Relaxed structures from a DFT study of the (10-15)[1-210] symmetric tilt grain boundary in hcp Re

They can include metastable forms and reference structures, such as a clean host or a free molecule. Learned potentials proposed many of the starting structures, and made any amorphous part.

One form of the boundary (Re62), relaxed in r2SCAN:
62
Lattice="2.7583 0 0 -1.3791 12.7499 0 0 0 26.0546" pbc="T T T"
Re 0 2.313 0.097
Re 0 10.559 0.485
Re 1.379 4.549 1.074
Re 1.379 12.746 1.482
Re 0 6.701 2.1
Re 1.379 9.056 2.217
Re 1.379 2.161 2.482
Re 0 11.192 3.085
Re 0 4.257 3.423
Re 0 0.656 4.193
Re 0 8.675 4.426
Re 1.379 6.365 4.563
Re 0 11.442 5.552
Re 1.379 2.376 5.688
Re 0 4.593 6.032
Re 1.379 9.409 6.568
Re 0 7.188 6.949
Re 0 0.477 7.041
Re 1.379 5.205 8.183
Re 0 11.054 8.155
Re 0 2.842 8.398
Re 1.379 8.736 9.038
Re 1.379 0.621 9.441
Re 0 6.627 9.928
Re 1.379 4.274 10.531
Re 1.379 11.096 10.461
Re 0 2.117 11.17
Re 0 8.916 11.398
Re 0 12.668 12.134
Re 1.379 6.728 12.31
Re 0 4.565 12.877
Re 1.379 10.437 13.124
Re 1.379 2.191 13.512
Re 0 8.201 14.102
Re 0 0.004 14.509
Re 1.379 6.049 15.127
Re 0 3.694 15.244
Re 0 10.589 15.51
Re 1.379 1.558 16.112
Re 1.379 8.493 16.451
Re 1.379 12.094 17.22
Re 1.379 4.075 17.453
Re 0 6.385 17.59
Re 1.379 1.307 18.579
Re 0 10.374 18.716
Re 1.379 8.157 19.059
Re 0 3.341 19.595
Re 1.379 5.562 19.976
Re 1.379 12.273 20.068
Re 1.379 1.696 21.182
Re 0 7.545 21.21
Re 1.379 9.908 21.426
Re 0 4.014 22.065
Re 0 12.129 22.469
Re 1.379 6.122 22.955
Re 0 1.654 23.489
Re 0 8.476 23.559
Re 1.379 10.633 24.197
Re 1.379 3.833 24.425
Re 1.379 0.082 25.161
Re 0 6.021 25.337
Re 1.379 8.185 25.904

One form of the boundary (Re58), relaxed in r2SCAN:
{"group": "P2_1", "cell": {"a": 2.758, "b": 24.394, "c": 12.824, "beta": 96.17}, "sites": [["Re", "2a", 0.0185, 0.9772, 0.5457], ["Re", "2a", 0.0288, 0.2915, 0.5733], ["Re", "2a", 0.047, 0.8745, 0.5858], ["Re", "2a", 0.0632, 0.6002, 0.6184], ["Re", "2a", 0.0737, 0.1388, 0.6668], ["Re", "2a", 0.1002, 0.0354, 0.7283], ["Re", "2a", 0.1092, 0.698, 0.6733], ["Re", "2a", 0.1263, 0.4354, 0.7489], ["Re", "2a", 0.1366, 0.9101, 0.9075], ["Re", "2a", 0.162, 0.5421, 0.8036], ["Re", "2a", 0.1813, 0.2364, 0.8843], ["Re", "2a", 0.1978, 0.8362, 0.7742], ["Re", "2a", 0.2233, 0.3716, 0.9204], ["Re", "2a", 0.2402, 0.797, 0.9809], ["Re", "2a", 0.243, 0.0809, 0.0163], ["Re", "2a", 0.2499, 0.6797, 0.9696], ["Re", "2a", 0.2895, 0.9705, 0.0751], ["Re", "2a", 0.3159, 0.2468, 0.1701], ["Re", "2a", 0.3221, 0.5082, 0.0986], ["Re", "2a", 0.3366, 0.1365, 0.196], ["Re", "2a", 0.337, 0.6252, 0.1531], ["Re", "2a", 0.3692, 0.8316, 0.2452], ["Re", "2a", 0.3888, 0.4383, 0.2753], ["Re", "2a", 0.4051, 0.7276, 0.2902], ["Re", "2a", 0.4232, 0.2847, 0.3873], ["Re", "2a", 0.4293, 0.0044, 0.3686], ["Re", "2a", 0.4576, 0.893, 0.414], ["Re", "2a", 0.4835, 0.5717, 0.4493], ["Re", "2a", 0.4958, 0.1932, 0.5096]]}

One form of the boundary (Re60), relaxed in r2SCAN:
60
Lattice="2.7583 0 0 -1.3791 12.7499 0 0 0 25.4452" pbc="T T T"
Re 1.383 11.608 0.396
Re -0.006 5.616 0.533
Re 1.385 1.079 1.158
Re 1.368 7.877 1.302
Re 0 3.344 2.011
Re 0.005 10.101 2.208
Re 1.378 5.549 2.902
Re 1.381 12.372 3.102
Re -0.085 7.735 3.596
Re 1.405 1.836 3.756
Re 0.029 4.075 4.607
Re 1.502 10.216 4.555
Re 0.061 1.659 5.958
Re 1.491 5.992 5.959
Re 0.39 8.354 5.959
Re 0.082 12.096 5.959
Re 0.026 4.073 7.31
Re 1.502 10.215 7.363
Re 1.404 1.833 8.16
Re -0.086 7.733 8.321
Re 1.38 12.37 8.816
Re 1.376 5.547 9.015
Re 0.004 10.098 9.71
Re -0.002 3.341 9.905
Re 1.367 7.874 10.615
Re 1.384 1.077 10.76
Re -0.008 5.613 11.384
Re 1.382 11.605 11.522
Re 1.38 3.369 12.289
Re -0.003 9.379 12.351
Re -0.004 1.142 13.119
Re 1.385 7.134 13.256
Re -0.006 11.671 13.88
Re 0.011 4.873 14.025
Re 1.38 9.406 14.733
Re 1.374 2.649 14.931
Re 0.001 7.201 15.625
Re -0.002 0.378 15.825
Re 1.464 5.015 16.318
Re -0.026 10.914 16.479
Re -0.123 2.534 17.277
Re 1.35 8.675 17.33
Re 1.298 0.654 18.682
Re 0.989 4.396 18.682
Re -0.112 6.757 18.682
Re 1.318 11.091 18.68
Re 1.353 8.677 20.032
Re -0.123 2.535 20.086
Re -0.025 10.917 20.882
Re 1.466 5.017 21.044
Re -0.001 0.38 21.539
Re 0.003 7.203 21.738
Re 1.375 2.652 22.432
Re 1.381 9.408 22.628
Re 0.013 4.876 23.338
Re -0.004 11.673 23.482
Re 1.387 7.137 24.106
Re -0.002 1.145 24.244
Re -0.001 9.381 25.011
Re 1.382 3.371 25.073

One form of the boundary (Re60), relaxed in r2SCAN:
60
Lattice="2.7583 0 0 -1.3791 12.7499 0 0 0 25.3642" pbc="T T T"
Re 1.301 8.006 -0.001
Re -0.071 2.047 0.118
Re -0.097 10.278 0.708
Re 1.304 4.286 0.891
Re 1.302 12.54 1.571
Re -0.091 6.476 1.829
Re 1.313 2.004 2.451
Re 1.253 8.744 2.574
Re -0.06 4.173 3.292
Re -0.048 11.04 3.32
Re -0.045 0.527 4.21
Re 1.331 6.514 4.229
Re -0.314 8.903 4.878
Re 1.39 2.511 5.44
Re 1.252 11.04 5.657
Re 0.101 4.766 5.78
Re 0.305 7.346 6.716
Re 0.154 0.703 6.92
Re 1.535 5.361 7.926
Re 0.046 11.337 7.916
Re 0.077 3.054 8.141
Re 1.477 9.052 8.358
Re 1.472 0.926 9.259
Re 0.103 7 9.507
Re 1.454 11.413 10.159
Re 1.454 4.599 10.332
Re 0.074 9.189 10.91
Re 0.082 2.42 11.005
Re 1.461 6.936 11.836
Re 1.452 0.213 11.911
Re 0.078 4.744 12.681
Re 1.45 10.703 12.8
Re 1.476 2.472 13.39
Re 0.076 8.464 13.573
Re 0.077 0.21 14.253
Re 1.47 6.274 14.511
Re 0.067 10.746 15.133
Re 0.126 4.005 15.256
Re 1.427 1.71 16.002
Re 1.439 8.577 15.974
Re 0.048 6.236 16.911
Re 1.425 12.223 16.892
Re 1.693 3.846 17.56
Re -0.011 10.239 18.122
Re 0.127 1.71 18.339
Re 1.278 7.984 18.462
Re 1.074 5.404 19.398
Re 1.225 12.047 19.602
Re 1.333 1.413 20.598
Re -0.156 7.389 20.608
Re 1.302 9.696 20.823
Re -0.098 3.698 21.04
Re -0.093 11.823 21.941
Re 1.276 5.75 22.189
Re -0.074 1.337 22.841
Re -0.075 8.151 23.014
Re 1.305 3.561 23.592
Re 1.297 10.33 23.687
Re -0.082 5.814 24.518
Re -0.073 12.537 24.593

The cleaved cell (Re58), relaxed in r2SCAN:
58
Lattice="2.7583 0 0 -1.3791 12.7499 0 0 0 37.3942" pbc="T T F"
Re -0.638 10.868 6.921
Re 2.123 2.547 7.687
Re 0.743 8.66 7.722
Re 0.753 0.342 8.217
Re -0.637 6.434 8.521
Re 0.747 10.869 9.135
Re 0.748 4.181 9.222
Re -0.636 8.64 9.938
Re 2.126 1.895 10.072
Re 0.747 6.407 10.767
Re -0.629 12.449 10.923
Re 2.126 4.159 11.609
Re 0.743 10.195 11.808
Re 0.749 1.946 12.484
Re -0.64 7.954 12.651
Re 0.751 12.442 13.26
Re 0.747 5.694 13.429
Re -0.636 10.195 14.127
Re 2.142 3.473 14.315
Re 0.74 7.981 14.975
Re 0.768 1.217 15.102
Re 2.117 5.772 15.749
Re 0.719 11.707 15.932
Re 0.735 3.455 16.684
Re -0.659 9.462 16.815
Re 2.242 1.124 17.426
Re 0.719 7.399 17.789
Re -0.633 11.662 18.249
Re 2.077 5.194 18.257
Re 1.969 2.796 19.24
Re 0.719 9.558 19.325
Re 2.09 0.057 20.175
Re -0.681 7.209 20.254
Re 0.67 4.837 20.45
Re 0.669 2.01 21.36
Re -0.692 11.125 21.719
Re 0.69 8.908 21.862
Re 2.049 4.03 22.553
Re 0.688 6.356 22.706
Re 2.061 0.288 23.02
Re -0.688 8.342 24.028
Re 0.684 2.387 24.091
Re 0.69 10.668 24.314
Re 2.073 4.749 24.934
Re 0.687 0.096 25.382
Re 0.691 6.882 25.666
Re 2.067 2.411 26.375
Re -0.688 9.167 26.482
Re 0.69 11.376 27.185
Re 0.689 4.566 27.314
Re 0.69 0.831 28.082
Re -0.688 6.875 28.054
Re 0.691 9.107 28.921
Re 2.069 3.111 29.112
Re -0.691 11.367 29.42
Re 0.691 5.365 29.784
Re 2.066 0.829 30.281
Re -0.689 7.567 30.473

The cleaved cell (Re58), relaxed in r2SCAN:
58
Lattice="2.7583 0 0 -1.3791 12.7499 0 0 0 37.3942" pbc="T T F"
Re -0.654 10.901 6.578
Re 0.727 8.637 7.33
Re 0.727 0.276 7.952
Re -0.654 6.407 8.126
Re 0.727 10.821 8.766
Re 0.726 4.169 8.974
Re 2.105 1.914 9.631
Re -0.653 8.598 9.553
Re 0.727 6.379 10.372
Re -0.65 12.452 10.506
Re 2.106 4.156 11.218
Re 0.723 10.188 11.426
Re 0.726 1.914 11.988
Re -0.659 7.949 12.275
Re 0.728 12.434 12.87
Re 0.723 5.697 13.062
Re -0.655 10.183 13.733
Re 2.113 3.467 13.942
Re 0.719 7.975 14.595
Re 0.743 1.217 14.696
Re 2.096 5.746 15.341
Re 0.699 11.705 15.533
Re 0.707 3.455 16.29
Re -0.681 9.46 16.438
Re 2.204 1.125 17.002
Re 0.694 7.396 17.41
Re -0.662 11.67 17.85
Re 2.055 5.194 17.877
Re 1.953 2.794 18.837
Re 0.694 9.564 18.938
Re 2.067 0.058 19.779
Re -0.706 7.222 19.869
Re 0.648 4.844 20.061
Re 0.647 2.015 20.955
Re -0.714 11.122 21.313
Re 0.668 8.907 21.485
Re 2.025 4.031 22.162
Re 0.666 6.356 22.307
Re 2.04 0.27 22.635
Re -0.712 8.339 23.649
Re 0.663 2.371 23.675
Re 0.666 10.657 23.937
Re 2.05 4.734 24.568
Re 0.662 0.091 25.009
Re 0.667 6.886 25.307
Re 2.044 2.406 25.935
Re -0.712 9.165 26.128
Re 0.665 11.376 26.836
Re 0.666 4.617 26.905
Re 0.665 0.832 27.738
Re -0.713 6.862 27.669
Re 0.666 9.128 28.515
Re 2.044 3.042 28.602
Re -0.715 11.37 29.105
Re 0.664 5.283 29.562
Re 2.044 0.816 29.97
Re -0.714 7.514 30.052
Re 0.667 3.035 30.816
